Relaxed structures: ScFe2SiC

In ScFe2SiC, a fraction x of the Si atoms was replaced by Ge. Every composition used one cell of 10 atoms with 2 of these sites, and the atoms and the lattice relaxed.

ScFe2SiC (Cmcm), relaxed in r2SCAN (our DFT code):
{"group": "Cmcm", "cell": {"a": 3.57, "b": 10.209, "c": 6.565}, "sites": [["C", "4a", 0, 0, 0], ["Fe", "8f", 0, 0.165, 0.5613], ["Sc", "4c", 0, 0.4532, 0.75], ["Si", "4c", 0, 0.2665, 0.25]]}

ScFe2SiC (Cmcm), relaxed in PBEsol (our DFT code):
{"group": "Cmcm", "cell": {"a": 3.543, "b": 10.18, "c": 6.554}, "sites": [["C", "4a", 0, 0, 0], ["Fe", "8f", 0, 0.1652, 0.5613], ["Sc", "4c", 0, 0.4542, 0.75], ["Si", "4c", 0, 0.2658, 0.25]]}

ScFe2SiC (Cmcm), relaxed in vdW-DF3-opt1 (Quantum ESPRESSO):
{"group": "Cmcm", "cell": {"a": 3.547, "b": 10.222, "c": 6.564}, "sites": [["C", "4a", 0, 0, 0], ["Fe", "8f", 0, 0.1651, 0.561], ["Sc", "4c", 0, 0.4542, 0.75], ["Si", "4c", 0, 0.266, 0.25]]}

ScFe2SiC (Cmcm), relaxed in HSE06 (our DFT code):
{"group": "Cmcm", "cell": {"a": 3.558, "b": 10.158, "c": 6.495}, "sites": [["C", "4a", 0, 0, 0], ["Fe", "8f", 0, 0.165, 0.5616], ["Sc", "4c", 0, 0.45, 0.75], ["Si", "4c", 0, 0.2678, 0.25]]}

Sc2Fe4SiGeC2 (Amm2), relaxed in PBEsol (our DFT code):
{"group": "Amm2", "cell": {"a": 6.636, "b": 3.564, "c": 10.226}, "sites": [["C", "4c", 0.2486, 0, 0.9994], ["Fe", "4c", 0.1832, 0, 0.8358], ["Fe", "4c", 0.3053, 0, 0.164], ["Ge", "2b", 0.5, 0, 0.7359], ["Sc", "2a", 0, 0, 0.5449], ["Sc", "2b", 0.5, 0, 0.4561], ["Si", "2a", 0, 0, 0.2647]]}

Sc2Fe4SiGeC2 (Amm2), relaxed in vdW-DF3-opt1 (Quantum ESPRESSO):
{"group": "Amm2", "cell": {"a": 6.643, "b": 3.566, "c": 10.264}, "sites": [["C", "4c", 0.2487, 0, 0.9994], ["Fe", "4c", 0.1836, 0, 0.8359], ["Fe", "4c", 0.3052, 0, 0.1639], ["Ge", "2b", 0.5, 0, 0.7357], ["Sc", "2a", 0, 0, 0.5448], ["Sc", "2b", 0.5, 0, 0.4561], ["Si", "2a", 0, 0, 0.2649]]}

Sc2Fe4SiGeC2 (Amm2), relaxed in HSE06 (our DFT code):
{"group": "Amm2", "cell": {"a": 6.577, "b": 3.595, "c": 10.181}, "sites": [["C", "4c", 0.2478, 0, 0.9996], ["Fe", "4c", 0.1817, 0, 0.8361], ["Fe", "4c", 0.3052, 0, 0.1638], ["Ge", "2b", 0.5, 0, 0.7336], ["Sc", "2a", 0, 0, 0.5495], ["Sc", "2b", 0.5, 0, 0.4515], ["Si", "2a", 0, 0, 0.2664]]}

ScFe2GeC (Cmcm), spin-polarized, relaxed in PBEsol (our DFT code) (doubtful: it relaxed to a cell whose proportions differ from the given one's by over 8%):
{"group": "Cmcm", "cell": {"a": 3.586, "b": 10.28, "c": 6.719}, "sites": [["C", "4a", 0, 0, 0], ["Fe", "8f", 0, 0.1628, 0.5607], ["Ge", "4c", 0, 0.2636, 0.25], ["Sc", "4c", 0, 0.4572, 0.75]]}

ScFe2GeC (Cmcm), spin-polarized, relaxed in HSE06 (our DFT code) (doubtful):
{"group": "Cmcm", "cell": {"a": 3.366, "b": 11.213, "c": 7.224}, "sites": [["C", "4a", 0, 0, 0], ["Fe", "8f", 0, 0.1649, 0.5487], ["Ge", "4c", 0, 0.2515, 0.25], ["Sc", "4c", 0, 0.48, 0.75]]}
